Relaxed surfaces of Nd4Zn12PbSnGe4 (Pmm2)

Miller indices refer to the conventional cell with roughly a = 4.2 Å, b = 13.5 Å, c = 7.8 Å. A slab's termination, or an adsorbate's site, needn't be the most stable one. Unless it was free, the lattice is the bulk crystal's, which may come from another functional.

A (010) slab (8 Ge, 8 Nd, 2 Pb, 2 Sn and 24 Zn atoms), relaxed in r2SCAN with the first 18 atoms held:
44
Lattice="4.1385 0 0 0 15.4127 0 0 0 29.105" pbc="T T F"
Nd 0 3.841 12.267
Nd 0 11.548 12.267
Zn 2.069 0.991 12.586
Zn 2.069 8.697 12.586
Zn 0 6.884 13.293
Zn 0 14.591 13.293
Zn 0 1.298 14.553
Sn 2.069 2.898 14.553
Zn 2.069 5.547 14.553
Zn 0 9.004 14.553
Sn 2.069 10.604 14.553
Zn 2.069 13.253 14.553
Zn 0 6.884 15.813
Zn 0 14.591 15.813
Zn 2.069 0.991 16.519
Zn 2.069 8.697 16.519
Nd 0 3.841 16.838
Nd 0 11.548 16.838
Pb 2.069 9.579 7.659
Zn 2.069 6.79 8.275
Zn 0 5.434 8.561
Zn 0 11.29 9.122
Zn 0 2.997 9.313
Zn 2.069 4.564 9.649
Zn 2.069 12.757 9.67
Ge 2.069 1.984 10.234
Nd 0 8.006 10.236
Nd 0 15.136 10.172
Ge 2.069 10.21 10.468
Ge 2.069 6.164 11.881
Ge 2.069 13.84 12.049
Ge 2.069 6.134 17.056
Ge 2.069 13.871 17.224
Ge 2.069 2.504 18.637
Nd 0 0.299 18.869
Nd 0 7.429 18.933
Ge 2.069 9.69 18.871
Zn 2.069 5.051 19.435
Zn 2.069 12.27 19.456
Zn 0 10.703 19.792
Zn 0 3.584 19.983
Zn 0 13.14 20.544
Zn 2.069 14.497 20.83
Pb 2.069 1.872 21.446

A (131) slab (16 Ge, 16 Nd, 4 Pb, 4 Sn and 48 Zn atoms), relaxed in r2SCAN with the first 44 atoms held:
88
Lattice="8.7473 0 0 -2.8733 17.4411 0 0 0 25.7684" pbc="T T F"
Zn 4.816 5.547 10.608
Zn 3.192 14.417 10.6
Ge 3.086 3.589 10.855
Ge 1.599 12.457 10.939
Ge 6.43 1.312 11.327
Zn -0.014 6.769 11.278
Sn -1.3 15.438 11.341
Ge 5.044 10.146 11.454
Nd -0.066 3.49 11.618
Nd 3.384 0.641 11.702
Nd 1.892 9.422 11.713
Nd -1.447 12.234 11.675
Zn 8.641 0.095 11.872
Zn -1.417 8.755 11.91
Pb 2.31 5.986 12.25
Zn 6.653 5.996 12.237
Zn 3.81 12.185 12.245
Zn 5.059 14.77 12.171
Zn 3.192 16.38 12.18
Zn 5.373 3.44 12.312
Zn 4.816 7.683 12.329
Zn 1.035 14.652 12.317
Zn 2.858 3.26 13.448
Zn 1.234 12.131 13.44
Ge 1.128 1.303 13.695
Ge -0.359 10.171 13.779
Zn 6.775 4.482 14.118
Sn 5.49 13.152 14.181
Ge 1.599 16.466 14.167
Ge 3.086 7.859 14.294
Nd 6.724 1.204 14.458
Nd 5.342 9.948 14.515
Nd -1.447 15.795 14.542
Nd -0.066 7.135 14.553
Zn 3.81 15.249 14.712
Zn 5.373 6.469 14.75
Zn 3.101 12.483 15.011
Zn 1.234 14.093 15.02
Pb 0.352 3.699 15.09
Zn 4.695 3.709 15.077
Zn 1.852 9.899 15.085
Zn 3.415 1.153 15.152
Zn 2.858 5.396 15.168
Zn -0.923 12.365 15.157
Sn 3.486 0.414 8.012
Ge 5.008 5.881 8.068
Ge 3.503 14.721 8.099
Zn 6.846 7.57 8.304
Ge -0.27 3.564 8.36
Zn 1.78 9.416 8.365
Ge -1.763 12.33 8.376
Zn 4.994 16.538 8.389
Pb 4.223 8.489 8.676
Nd 5.403 2.903 8.911
Nd 1.898 5.776 8.923
Nd 0.498 14.534 8.867
Nd 4.006 11.804 8.996
Zn 1.819 2.315 9.097
Zn 0.328 11.205 9.121
Zn -1.566 17.181 9.32
Zn 8.119 1.328 9.372
Zn 6.665 10.016 9.356
Zn -0.087 8.496 9.536
Zn 5.774 14.229 9.491
Zn 2.62 16.903 9.532
Zn 7.329 5.436 9.574
Zn 0.731 0.951 16.214
Zn -0.725 9.764 16.207
Ge 4.992 16.449 16.737
Ge 6.377 7.808 16.837
Zn 4.927 2.132 17.051
Ge -0.351 14.147 17.149
Nd 6.726 4.76 17.205
Nd 1.869 16.404 17.191
Nd 3.266 7.624 17.256
Zn 1.613 12.66 17.322
Nd 5.414 13.45 17.272
Sn 3.515 10.875 17.392
Zn 3.234 3.895 17.497
Ge 1.162 5.451 17.484
Zn 0.054 7.675 17.701
Zn 6.043 10.272 17.739
Zn -1.263 16.446 17.714
Zn 2.722 1.248 17.776
Zn 0.725 2.945 17.833
Zn -0.765 11.735 17.834
Zn 1.116 9.921 17.853
Pb 7.174 1.358 18.386

A (011) slab (8 Ge, 8 Nd, 2 Pb, 2 Sn and 24 Zn atoms), relaxed in r2SCAN with the first 16 atoms held:
44
Lattice="4.1385 0 0 0 15.6186 0 0 0 27.3667" pbc="T T F"
Zn 0 12.456 11.512
Zn 0 4.735 11.667
Zn 2.069 10.594 12.216
Zn 2.069 2.875 12.329
Nd 0 7.906 12.516
Nd 0 0.081 12.597
Zn 2.069 5.352 12.754
Sn 2.069 13.246 12.904
Ge 2.069 1.489 14.496
Ge 2.069 9.473 14.463
Nd 0 3.836 14.824
Nd 0 11.723 14.853
Pb 2.069 6.653 15.049
Zn 2.069 14.553 15.208
Zn 0 0.69 15.75
Zn 0 8.702 15.88
Ge 2.069 13.391 7.845
Pb 2.069 2.737 7.882
Ge 2.069 5.614 7.887
Nd 0 7.725 8.376
Nd 0 15.551 8.403
Zn 2.069 10.942 8.755
Zn 0 12.491 8.95
Zn 0 4.76 9.125
Ge 2.069 8.794 10.316
Zn 0 10.313 10.32
Zn 2.069 14.082 10.335
Ge 2.069 1.062 10.434
Zn 0 2.564 10.411
Zn 2.069 6.193 10.429
Ge 2.069 12.586 17.014
Zn 0 14.123 16.953
Zn 2.069 1.989 17.119
Ge 2.069 4.529 17.117
Zn 2.069 9.973 17.065
Zn 0 6.249 17.16
Zn 0 0.631 18.312
Zn 0 8.462 18.533
Zn 2.069 6.935 18.58
Zn 2.069 14.573 18.635
Nd 0 3.646 19.034
Nd 0 11.543 18.984
Zn 2.069 9.404 19.605
Sn 2.069 1.293 19.931

A (102) slab (16 Ge, 16 Nd, 4 Pb, 4 Sn and 48 Zn atoms), relaxed in r2SCAN with the first 44 atoms held:
88
Lattice="11.3091 0 0 0 13.585 0 0 0 25.7453" pbc="T T F"
Zn 5.219 1.967 10.58
Zn 5.219 11.618 10.58
Zn 2.469 1.26 10.663
Zn 10.971 4.848 10.685
Zn 10.971 8.737 10.685
Zn 2.469 12.325 10.663
Zn 8.268 5.421 10.819
Zn 8.268 8.164 10.819
Pb 5.573 6.793 10.96
Zn 0.043 0 11.094
Nd 2.978 4.453 11.21
Nd 2.978 9.132 11.21
Nd 8.675 2.286 11.256
Nd 8.675 11.299 11.256
Ge 0.479 2.573 11.563
Ge 6.173 4.051 11.605
Ge 6.173 9.534 11.605
Ge 0.479 11.012 11.563
Zn 0.746 6.793 11.85
Sn 6.518 0 11.975
Zn 3.913 0 12.214
Zn 9.689 6.793 12.345
Zn 2.19 1.967 13.4
Zn 2.19 11.618 13.4
Zn 10.749 1.26 13.483
Zn 7.942 4.848 13.505
Zn 7.942 8.737 13.505
Zn 10.749 12.325 13.483
Zn 5.239 5.421 13.639
Zn 5.239 8.164 13.639
Pb 2.544 6.793 13.78
Zn 8.323 0 13.915
Nd 11.258 4.453 14.03
Nd 11.258 9.132 14.03
Nd 5.647 2.286 14.076
Nd 5.647 11.299 14.076
Ge 8.76 2.573 14.383
Ge 3.144 4.051 14.425
Ge 3.144 9.534 14.425
Ge 8.76 11.012 14.383
Zn 9.026 6.793 14.67
Sn 3.489 0 14.795
Zn 0.884 0 15.034
Zn 6.66 6.793 15.165
Pb 8.781 6.793 7.289
Zn 5.643 1.408 7.9
Zn 0.013 5.459 7.928
Zn 0.013 8.126 7.928
Zn 5.643 12.177 7.9
Zn 8.016 2.11 8.062
Zn 2.452 4.835 8.061
Zn 2.452 8.75 8.061
Zn 8.016 11.475 8.062
Zn 3.496 0 8.5
Nd 0.392 2.428 8.564
Ge 3.492 2.564 8.59
Nd 6.072 4.456 8.564
Nd 6.072 9.129 8.564
Ge 3.492 11.021 8.59
Nd 0.392 11.157 8.564
Sn 9.669 0 8.744
Ge 9.206 4.255 8.736
Zn 3.901 6.793 8.719
Ge 9.206 9.33 8.736
Zn 7.057 0 9.402
Zn 1.495 6.793 9.544
Zn 10.767 2.061 16.121
Zn 10.767 11.524 16.121
Zn 7.677 1.266 16.287
Zn 5.058 4.603 16.314
Zn 5.058 8.982 16.314
Zn 7.677 12.319 16.287
Zn 2.063 5.444 16.439
Zn 2.063 8.141 16.439
Zn 5.412 0 16.69
Nd 2.674 2.339 16.83
Nd 8.277 4.391 16.791
Nd 8.277 9.194 16.791
Nd 2.674 11.246 16.83
Pb 10.626 6.793 16.954
Zn 4.056 6.793 17.053
Zn 9.453 0 17.379
Ge 5.809 2.455 17.389
Ge 0.178 4.091 17.448
Ge 0.178 9.494 17.448
Ge 5.809 11.13 17.389
Zn 6.461 6.793 17.623
Sn 0.608 0 17.863
